Relaxed structures from a DFT study of gaseous MoOCl(NEtMe); name: chloro(ethylmethylamido)oxomolybdenum

They can include metastable forms and fragments. An ion may have rearranged or come apart. Learned potentials proposed many of the starting structures.

The neutral form of MoOCl(NEtMe) (3 C, 1 Cl, 8 H, 1 Mo, 1 N and 1 O atoms, triplet), relaxed in ωB97X-D3(BJ):
15
pbc="F F F"
Mo 1.965 0.223 -0.186
O 2.522 1.507 0.706
Cl 3.097 -0.368 -2.102
C -0.866 1.652 0.664
C -1.068 0.183 0.326
N 0.164 -0.46 -0.099
C 0.01 -1.857 -0.487
H -1.821 2.111 0.963
H -0.153 1.779 1.493
H -0.481 2.209 -0.206
H -1.476 -0.355 1.204
H -1.816 0.077 -0.483
H -0.325 -2.478 0.363
H -0.721 -1.957 -1.309
H 0.969 -2.268 -0.848

The cation of MoOCl(NEtMe) (3 C, 1 Cl, 8 H, 1 Mo, 1 N and 1 O atoms, charge +1, doublet), relaxed in ωB97X-D3(BJ):
15
pbc="F F F"
Mo -0.679 0.671 1.662
O -2.228 0.712 2.166
Cl 0.863 1.497 3.021
C 1.893 0.221 -0.036
C 0.675 -0.276 -0.793
N -0.578 -0.095 -0.042
C -1.769 -0.575 -0.766
H 1.841 1.304 0.17
H 2.046 -0.327 0.909
H 2.795 0.059 -0.644
H 0.757 -1.351 -1.024
H 0.553 0.256 -1.751
H -1.641 -1.647 -0.982
H -1.851 -0.025 -1.716
H -2.678 -0.424 -0.173

The anion of MoOCl(NEtMe) (3 C, 1 Cl, 8 H, 1 Mo, 1 N and 1 O atoms, charge -1, doublet), relaxed in ωB97X-D3(BJ):
15
pbc="F F F"
Mo 1.99 0.341 -0.274
O 2.54 1.576 0.722
Cl 3.293 -0.402 -2.101
C -0.873 1.633 0.675
C -1.063 0.169 0.293
N 0.158 -0.457 -0.144
C -0.028 -1.853 -0.465
H -1.832 2.084 0.983
H -0.154 1.731 1.502
H -0.467 2.203 -0.175
H -1.486 -0.379 1.167
H -1.838 0.095 -0.506
H -0.336 -2.455 0.419
H -0.809 -1.993 -1.246
H 0.906 -2.291 -0.85

The neutral form of MoCl(NEtMe) (3 C, 1 Cl, 8 H, 1 Mo and 1 N atoms, quintet), relaxed in ωB97X-D3(BJ):
14
pbc="F F F"
Mo 1.842 -1.062 0.09
Cl 3.654 -0.93 -1.346
C 0.42 1.687 0.7
C -0.606 0.676 0.208
N -0.046 -0.664 0.066
C -1.012 -1.608 -0.48
H 0.836 1.389 1.676
H -0.04 2.679 0.818
H 1.254 1.794 -0.016
H -1.457 0.632 0.914
H -1.023 1.008 -0.763
H -1.411 -1.265 -1.453
H -0.547 -2.596 -0.627
H -1.864 -1.738 0.212

The cation of MoCl(NEtMe) (3 C, 1 Cl, 8 H, 1 Mo and 1 N atoms, charge +1, quartet), relaxed in ωB97X-D3(BJ):
14
pbc="F F F"
Mo 1.811 -0.344 -0.034
Cl 3.108 -2.019 -0.704
C 0.407 1.693 0.734
C -0.683 0.723 0.278
N -0.019 -0.491 -0.205
C -0.85 -1.574 -0.717
H 1.02 1.277 1.567
H -0.011 2.618 1.153
H 1.05 2.03 -0.108
H -1.357 0.463 1.109
H -1.286 1.159 -0.535
H -1.438 -1.211 -1.575
H -0.214 -2.41 -1.036
H -1.537 -1.914 0.073

The anion of MoCl(NEtMe) (3 C, 1 Cl, 8 H, 1 Mo and 1 N atoms, charge -1, sextet), relaxed in ωB97X-D3(BJ):
14
pbc="F F F"
Mo 1.993 -0.954 -0.47
Cl 4.408 -1.399 -0.758
C 0.355 1.722 0.635
C -0.672 0.657 0.261
N -0.069 -0.566 -0.182
C -1.076 -1.536 -0.504
H 1.014 1.359 1.441
H -0.135 2.651 0.977
H 0.995 1.966 -0.23
H -1.338 0.486 1.147
H -1.354 1.086 -0.519
H -1.765 -1.202 -1.321
H -0.617 -2.482 -0.841
H -1.738 -1.787 0.364
